Relaxed structures: amorphous SiO2/HfO2 with an oxide layer of 75% Sm and 25% Dy

Each slab has the added oxide between SiO2 below and HfO2 above. Learned potentials melted, quenched and relaxed it. DFT then relaxed only its middle, for up to 12 steps.

A slab (Dy2Hf24O108Si24Sm6), relaxed in r2SCAN:
164
Lattice="10.5 0 0 0 10.5 0 0 0 29" pbc="T T F"
O 7.371 4.934 5.143
O 4.651 5.591 5.115
O 6.246 7.569 5.33
O 1.428 1.684 5.39
O 9.384 2.866 5.385
O 2.756 3.813 5.351
Si 6.162 5.963 5.632
O 9.777 0.232 5.655
O 4.251 1.66 5.817
Si 3.29 5.213 5.934
O 2.093 6.323 5.946
Si 10.389 1.69 5.959
Si 2.782 2.344 6.039
O 6.855 2.518 5.995
Si 8.045 3.649 5.971
O 6.211 10.37 5.956
O 8.3 8.687 6.103
O 0.492 8.458 6.293
Si 6.706 8.83 6.276
Si 5.757 1.38 6.43
Si 9.676 9.382 6.538
Si 1.117 7.121 6.985
O 6.214 5.723 7.238
O 8.59 4.231 7.411
O 3.717 4.89 7.464
O 10.267 6.33 7.471
O 10.495 1.789 7.59
O 2.528 2.356 7.658
O 6.161 8.542 7.773
O 5.701 1.542 8.043
O 9.468 9.701 8.109
Si 9.78 4.975 8.237
O 0.676 4.146 8.275
Si 5.046 5.304 8.269
O 2.06 7.514 8.256
Si 1.121 2.605 8.432
O 5.644 4.064 9.084
O 4.661 6.669 9.059
Si 5.744 7.879 9.192
Si 5.462 2.477 9.351
Si 9.62 9.671 9.703
O 9.401 5.02 9.819
Si 1.682 7.765 9.83
O 1.374 2.084 9.932
O 3.966 2.361 9.908
O 6.973 7.057 9.882
O 0.484 8.841 9.996
O 5.155 9.078 10.132
O 1.137 6.33 10.353
O 8.291 9.08 10.392
O 9.678 0.569 10.499
O 6.501 2.011 10.478
Si 2.742 1.827 10.778
O 2.863 8.21 10.819
Si 10.241 5.828 10.941
O 3.152 0.265 11.127
Si 7.827 7.703 11.099
Si 3.974 9.323 11.24
O 9.24 6.967 11.406
Si 9.382 0.797 12.09
Si 6.8 2.234 12.062
O 8.442 2.118 12.173
O 2.623 2.538 12.206
O 0.149 5.117 12.389
O 7.013 7.764 12.45
O 6.38 3.662 12.641
O 4.531 9.381 12.747
O 0.327 1.053 12.764
O 6.094 1.056 12.926
O 8.762 10.133 13.084
Sm 3.837 1.149 13.581
Sm 0.734 3.089 13.706
Si 0.186 6.174 13.732
O 1.063 7.508 13.689
Dy 6.652 9.457 13.698
Dy 7.66 4.747 13.944
O 9.124 6.447 14.048
Sm 0.471 9.675 14.2
O 9.065 3.367 14.643
O 2.457 10.323 14.81
O 2.471 2.667 14.884
O 0.785 5.299 14.959
O 4.111 6.785 15.51
O 6.794 0.369 15.605
O 0.254 1.068 15.601
O 7.04 8.06 15.647
O 4.299 1.264 16
Sm 8.681 1.652 16.002
O 7.152 5.328 15.989
Sm 2.04 6.951 16.087
Sm 8.941 6.957 16.236
Hf 2.158 1.31 16.271
O 0.196 8.53 16.303
Hf 5.731 6.773 16.448
Si 5.775 1.182 16.568
O 6.507 2.633 16.831
O 1.588 2.698 17.792
O 9.049 2.908 17.917
O 1.43 5.547 17.867
O 1.783 0.174 18.029
O 8.784 0.206 18.041
O 5.745 0.392 18.022
O 5.622 5.375 18.047
Hf 7.229 4.107 18.127
O 8.944 5.449 18.082
O 5.597 7.987 18.121
O 2.08 8.045 18.228
O 8.816 8.172 18.178
Hf 0.367 9.231 18.339
Hf 0.221 4.003 18.448
Hf 7.172 9.345 18.587
O 3.71 2.599 19.454
O 7.03 2.63 19.526
Hf 1.994 1.472 19.587
Hf 8.929 1.482 19.622
Hf 1.816 6.6 19.566
Hf 5.569 6.59 19.669
Hf 8.92 6.761 19.726
Hf 5.22 1.451 19.751
O 0.185 2.621 19.935
O 0.156 7.849 19.858
O 0.102 0.074 20.039
O 0.161 5.307 20.122
O 7.207 5.326 20.064
O 3.683 5.94 20.059
O 7.197 7.907 20.06
O 7.218 0.102 20.162
O 3.673 0.158 20.189
O 1.923 1.289 21.791
O 5.418 1.288 21.785
O 8.927 1.291 21.783
O 1.923 6.538 21.788
O 5.421 6.539 21.788
O 8.924 6.542 21.785
O 1.921 4.016 21.981
O 5.418 4.017 21.977
O 8.92 4.019 21.978
O 1.924 9.264 21.979
O 5.42 9.267 21.983
O 8.923 9.271 21.979
Hf 0.17 5.136 22.271
Hf 3.67 5.136 22.273
Hf 7.17 5.136 22.271
Hf 0.174 10.387 22.272
Hf 3.671 10.385 22.277
Hf 7.171 10.384 22.27
Hf 8.921 2.55 23.366
Hf 1.921 2.551 23.373
Hf 5.419 2.55 23.366
Hf 1.921 7.801 23.371
Hf 5.421 7.8 23.372
Hf 8.922 7.803 23.367
O 0.171 1.261 23.743
O 3.672 1.262 23.745
O 7.172 1.261 23.736
O 0.172 6.513 23.739
O 3.671 6.511 23.743
O 7.173 6.511 23.739
O 0.169 3.702 23.797
O 3.671 3.703 23.799
O 7.168 3.7 23.792
O 0.172 8.954 23.797
O 3.67 8.952 23.803
O 7.171 8.952 23.796

A slab (Dy2Hf24O108Si24Sm6), relaxed in r2SCAN:
164
Lattice="10.5 0 0 0 10.5 0 0 0 30" pbc="T T F"
O 0.847 8.879 5.483
O 0.932 1.259 5.698
O 0.265 6.257 5.81
O 2.784 7.264 5.825
Si 1.23 7.497 6.253
Si 0.783 10.255 6.334
O 1.045 3.868 6.403
O 5.348 8.243 6.435
O 8.918 4.305 6.472
O 4.71 5.647 6.563
Si 10.377 4.962 6.716
Si 4.135 7.156 6.682
Si 1.398 2.364 6.827
O 9.794 10.191 6.93
O 8.168 1.87 7.053
O 2.973 2.084 7.129
O 4.761 0.127 7.219
O 6.418 3.913 7.25
Si 7.937 3.423 7.427
O 7.31 9.97 7.435
O 2.071 10.156 7.352
Si 5.804 9.42 7.503
Si 8.584 0.428 7.677
Si 3.33 0.616 7.758
Si 5.347 4.935 7.878
O 1.03 7.616 7.882
O 0.608 2.029 8.208
O 3.703 7.353 8.241
O 10.328 5.417 8.279
O 4.253 4.157 8.788
O 5.888 6.121 8.9
O 8.192 3.64 9
Si 0.256 6.779 9.047
O 5.713 8.797 9.007
O 9.165 0.664 9.199
Si 4.938 7.411 9.297
O 3.46 0.611 9.366
O 9.266 7.455 9.368
Si 10.49 1.537 9.599
Si 3.599 4.001 10.282
O 2.586 5.255 10.318
O 2.599 2.739 10.404
O 10.178 2.913 10.395
O 1.045 0.677 10.466
Si 8.832 3.811 10.457
Si 2.619 1.129 10.63
O 0.82 6.854 10.564
Si 8.674 6.981 10.795
O 8.937 5.365 10.903
O 4.675 7.572 10.92
O 7.086 7.024 11.029
Si 1.685 5.841 11.525
O 8.023 2.976 11.634
O 4.497 4.024 11.626
Si 6.011 7.948 11.796
O 9.144 8.162 11.92
O 6.715 9.426 11.892
O 3.324 0.748 11.986
O 0.591 4.794 12.184
O 8.828 0.407 12.31
Si 8.234 9.413 12.493
Si 8.733 1.982 12.699
O 2.555 6.392 12.726
O 10.249 2.403 13.084
Sm 4.552 5.54 13.313
O 5.809 7.523 13.34
Si 0.494 3.803 13.457
Sm 3.6 2.113 13.628
O 2.064 9.366 13.847
O 2.019 3.667 14.013
O 7.801 2.133 14.059
O 8.184 9.104 14.109
O 7.373 4.965 14.166
O 5.367 3.326 14.333
Si 6.928 3.492 14.612
Sm 0.197 8.724 14.72
O 10.245 4.379 14.776
Si 3.01 9.696 15.094
Hf 6.43 8.71 15.163
O 4.435 8.828 15.197
O 3.378 0.735 15.283
O 3.479 5.744 15.278
Hf 1.588 5.172 15.728
O 0.091 6.715 15.686
Sm 8.602 5.612 15.959
O 10.12 10.413 16.015
O 7.426 3.357 16.187
Dy 8.464 1.198 16.282
O 6.598 7.194 16.357
O 2.2 8.983 16.359
O 6.744 10.245 16.407
Dy 3.871 7.257 16.761
O 1.529 3.604 16.864
O 2.141 6.223 17.449
Sm 0.919 10.325 17.918
O 10.039 1.814 18.2
O 7.798 5.41 18.162
O 7.575 1.429 18.266
Sm 6.387 3.45 18.299
O 4.99 5.534 18.279
O 4.98 1.579 18.404
O 10.162 8.426 18.415
O 4.974 8.527 18.371
O 7.528 8.722 18.505
O 10.494 5.151 18.603
Hf 6.288 10.396 18.624
Hf 1.001 3.202 18.69
Hf 6.556 6.973 18.693
Hf 1.04 7.042 18.907
O 2.101 1.406 19.055
O 2.197 8.835 19.061
O 2.694 3.723 19.691
Hf 3.795 1.835 19.947
Hf 8.902 1.61 19.962
O 7.873 3.435 19.977
Hf 9.002 5.133 19.98
Hf 3.956 5.201 20.017
Hf 8.931 8.734 20.018
Hf 3.815 8.514 20.058
O 2.643 6.702 20.181
O 7.855 6.871 20.235
O 7.605 10.459 20.254
O 5.103 3.464 20.43
O 4.776 10.384 20.351
O 10.208 10.424 20.371
O 10.352 3.324 20.478
O 5.213 6.947 20.461
O 10.336 6.923 20.546
O 3.921 1.667 22.124
O 9.168 1.665 22.12
O 3.916 5.159 22.126
O 9.165 5.159 22.128
O 3.919 8.658 22.127
O 9.168 8.656 22.126
O 1.194 1.661 22.321
O 6.445 1.66 22.316
O 1.191 5.16 22.329
O 6.443 5.159 22.323
O 1.194 8.658 22.324
O 6.444 8.659 22.321
Hf 0.079 3.41 22.613
Hf 5.328 3.409 22.609
Hf 0.079 6.909 22.616
Hf 5.329 6.907 22.61
Hf 0.082 10.41 22.608
Hf 5.332 10.41 22.61
Hf 2.666 1.66 23.708
Hf 7.916 1.66 23.705
Hf 2.665 5.158 23.713
Hf 7.914 5.158 23.711
Hf 2.665 8.658 23.711
Hf 7.914 8.658 23.709
O 1.516 3.408 24.14
O 3.957 3.409 24.082
O 6.766 3.408 24.134
O 9.207 3.408 24.085
O 1.516 6.911 24.144
O 3.956 6.909 24.081
O 6.766 6.91 24.137
O 9.206 6.909 24.086
O 1.519 10.411 24.134
O 3.959 10.412 24.08
O 6.769 10.411 24.134
O 9.208 10.412 24.075
